Relaxed surfaces of ZnGaIr4Te4 (P-3m1)

Miller indices refer to the conventional cell with roughly a = 4.1 Å, c = 13.5 Å. A slab's termination, or an adsorbate's site, needn't be the most stable one. Unless it was free, the lattice is the bulk crystal's, which may come from another functional.

A (0001) slab (1 Ga, 4 Ir, 4 Te and 1 Zn atoms), relaxed in RPBE with the first 4 atoms held:
10
Lattice="3.9647 0 0 -1.9824 3.4336 0 0 0 27.4199" pbc="T T F"
Ir 0 2.289 10.642
Te 1.982 1.145 12.004
Te 0 2.289 15.319
Ir 1.982 1.145 16.76
Te 0 2.289 7.097
Ir 1.982 1.145 8.478
Zn 0 0 9.555
Ga 0 0 17.798
Ir 0 2.289 18.849
Te 1.982 1.145 20.292

A (0001) slab (1 Ga, 4 Ir, 4 Te and 1 Zn atoms), relaxed in RPBE with the first 5 atoms held:
10
Lattice="3.9647 0 0 -1.9824 3.4336 0 0 0 27.4199" pbc="T T F"
Te 0 2.289 5.847
Ir 1.982 1.145 7.228
Zn 0 0 8.305
Ir 0 2.289 9.392
Te 1.982 1.145 10.754
Te 0 2.289 16.125
Ir 1.982 1.145 17.573
Ga 0 0 18.614
Ir 0 2.289 19.655
Te 1.982 1.145 21.104

A (0001) slab with H added as an adsorbate (3 Ga, 1 H, 12 Ir, 12 Te and 3 Zn atoms), relaxed in RPBE with the first 15 atoms held:
31
Lattice="0 6.8671 0 -5.9471 3.4336 0 0 0 27.4199" pbc="T T F"
Te -1.982 1.145 5.877
Te -3.965 4.578 5.877
Te 0 4.578 5.877
Ir -3.965 2.289 7.321
Ir 0 2.289 7.321
Ir -1.982 5.723 7.321
Ga 0 0 8.372
Ga -1.982 3.434 8.372
Ga -3.965 6.867 8.372
Ir -1.982 1.145 9.41
Ir -3.965 4.578 9.41
Ir 0 4.578 9.41
Te -3.965 2.289 10.851
Te 0 2.289 10.851
Te -1.982 5.723 10.851
Te -3.93 4.558 16.116
Te 0 4.618 16.116
Te -2.017 7.992 16.116
Ir 0 2.289 17.407
Ir -3.965 2.289 17.541
Ir -1.982 5.723 17.541
Zn 0 0.049 18.556
Zn -1.94 3.409 18.556
Zn -4.008 6.842 18.556
Ir -3.893 4.536 19.695
Ir 0 4.662 19.695
Ir -2.055 7.97 19.695
Te 0 2.289 20.801
Te -3.965 2.289 21.101
Te -1.982 5.723 21.101
H 0 2.289 22.538

A (0001) slab (3 Ga, 12 Ir, 12 Te and 3 Zn atoms), relaxed in RPBE with the first 15 atoms held:
30
Lattice="0 6.8671 0 -5.9471 3.4336 0 0 0 27.4199" pbc="T T F"
Te -1.982 1.145 5.877
Te -3.965 4.578 5.877
Te 0 4.578 5.877
Ir -3.965 2.289 7.321
Ir 0 2.289 7.321
Ir -1.982 5.723 7.321
Ga 0 0 8.372
Ga -1.982 3.434 8.372
Ga -3.965 6.867 8.372
Ir -1.982 1.145 9.41
Ir -3.965 4.578 9.41
Ir 0 4.578 9.41
Te -3.965 2.289 10.851
Te 0 2.289 10.851
Te -1.982 5.723 10.851
Te -3.965 4.291 16.224
Te 0 4.291 16.225
Te -1.982 7.724 16.224
Ir 0 2.001 17.603
Ir -1.983 5.436 17.603
Ir -3.964 8.869 17.603
Zn -1.982 3.147 18.691
Zn -3.965 6.58 18.691
Zn 0 6.579 18.691
Ir -3.965 4.291 19.776
Ir 0 4.291 19.777
Ir -1.982 7.725 19.776
Te 0 2.001 21.157
Te -1.983 5.435 21.157
Te -3.964 8.869 21.157

A (0001) slab with O2H added as an adsorbate (3 Ga, 1 H, 12 Ir, 2 O, 12 Te and 3 Zn atoms), relaxed in RPBE with the first 15 atoms held:
33
Lattice="0 6.8671 0 -5.9471 3.4336 0 0 0 27.4199" pbc="T T F"
Te -1.982 1.145 5.877
Te -3.965 4.578 5.877
Te 0 4.578 5.877
Ir -3.965 2.289 7.321
Ir 0 2.289 7.321
Ir -1.982 5.723 7.321
Ga 0 0 8.372
Ga -1.982 3.434 8.372
Ga -3.965 6.867 8.372
Ir -1.982 1.145 9.41
Ir -3.965 4.578 9.41
Ir 0 4.578 9.41
Te -3.965 2.289 10.851
Te 0 2.289 10.851
Te -1.982 5.723 10.851
Te -3.965 4.605 16.346
Te -0.021 4.642 16.351
Te -2.034 8.032 16.35
Ir -0.026 2.322 17.682
Ir -3.987 2.336 17.756
Ir -2.003 5.755 17.757
Zn -0.026 0.074 18.79
Zn -1.968 3.45 18.796
Zn -4.024 6.89 18.768
Ir -3.911 4.582 19.923
Ir -0.015 4.705 19.938
Ir -2.09 7.998 19.932
Te -0.037 2.318 20.953
Te -3.983 2.339 21.345
Te -2.004 5.757 21.348
O -0.235 2.172 23.067
O -5.037 6.226 23.729
H -5.435 7.065 24.039

A (0001) slab with O2H added as an adsorbate (3 Ga, 1 H, 12 Ir, 2 O, 12 Te and 3 Zn atoms), relaxed in RPBE with the first 15 atoms held:
33
Lattice="0 6.8671 0 -5.9471 3.4336 0 0 0 27.4199" pbc="T T F"
Te -3.965 2.289 5.847
Te 0 2.289 5.847
Te -1.982 5.723 5.847
Ir -1.982 1.145 7.228
Ir -3.965 4.578 7.228
Ir 0 4.578 7.228
Zn 0 0 8.305
Zn -1.982 3.434 8.305
Zn -3.965 6.867 8.305
Ir -3.965 2.289 9.392
Ir 0 2.289 9.392
Ir -1.982 5.723 9.392
Te -1.982 1.145 10.754
Te -3.965 4.578 10.754
Te 0 4.578 10.754
Te -0.024 2.298 16.221
Te -2.019 5.722 16.221
Te -3.985 9.129 16.267
Ir -1.924 1.159 17.669
Ir -4.003 4.516 17.659
Ir -0.101 4.607 17.665
Ga -3.988 6.843 18.398
Ga -2.059 3.457 18.929
Ga -5.924 3.45 18.966
Ir -3.985 8.906 19.698
Ir -5.878 5.833 19.783
Ir -2.108 5.83 19.805
Te -1.965 1.28 21.236
Te -0.06 4.689 21.23
Te -3.995 4.813 21.386
O -3.806 6.376 22.885
O -4.661 6.044 24.034
H -3.994 5.698 24.658
